Relaxed structures: Mg2AsI

Films of Mg2AsI with (11-20) faces were cut to different thicknesses. Each has the bulk's composition, and bare surfaces. Indices refer to the conventional cell of the ordered crystal (P3m1). The in-plane lattice was held at the bulk's, and all atoms relaxed.

The (11-20) surface of Mg2AsI (P3m1), 4.1 Å film, relaxed in PBEsol (Quantum ESPRESSO):
8
Lattice="7.185 0 0 0 7.1325 0 0 0 15.0586" pbc="T T F"
As 3.864 3.269 6.296
I 0.272 6.835 6.251
Mg 2.423 1.486 7.529
Mg 5.305 1.486 7.529
Mg 2.423 5.052 7.529
Mg 5.305 5.052 7.529
I 0.272 3.269 8.808
As 3.864 6.835 8.763

The (11-20) surface of Mg2AsI (P3m1), 6.2 Å film, relaxed in PBEsol (Quantum ESPRESSO):
12
Lattice="7.185 0 0 0 7.1325 0 0 0 17.1173" pbc="T T F"
I 7.143 6.293 6.106
As 4.029 3.501 6.389
Mg 5.281 1.302 6.842
Mg 2.58 5.509 6.752
I 0.11 2.547 8.559
Mg 2.933 2.478 8.559
Mg 5.108 4.645 8.559
As 3.749 7.046 8.559
Mg 5.281 1.302 10.276
Mg 2.58 5.509 10.365
As 4.029 3.501 10.728
I 7.143 6.293 11.012

The (11-20) surface of Mg2AsI (P3m1), 8.2 Å film, relaxed in PBEsol (Quantum ESPRESSO):
16
Lattice="7.185 0 0 0 7.1325 0 0 0 19.1759" pbc="T T F"
I 7.143 6.293 6.063
As 3.991 3.487 6.392
Mg 2.56 5.544 6.821
Mg 5.348 1.326 6.938
Mg 2.868 2.375 8.432
Mg 5.147 4.714 8.392
As 3.812 7.053 8.516
I 0.049 2.494 8.769
I 0.049 6.061 10.407
As 3.812 3.486 10.66
Mg 2.868 5.941 10.744
Mg 5.147 1.148 10.783
Mg 5.348 4.892 12.238
Mg 2.56 1.977 12.355
As 3.991 7.053 12.784
I 7.143 2.727 13.113
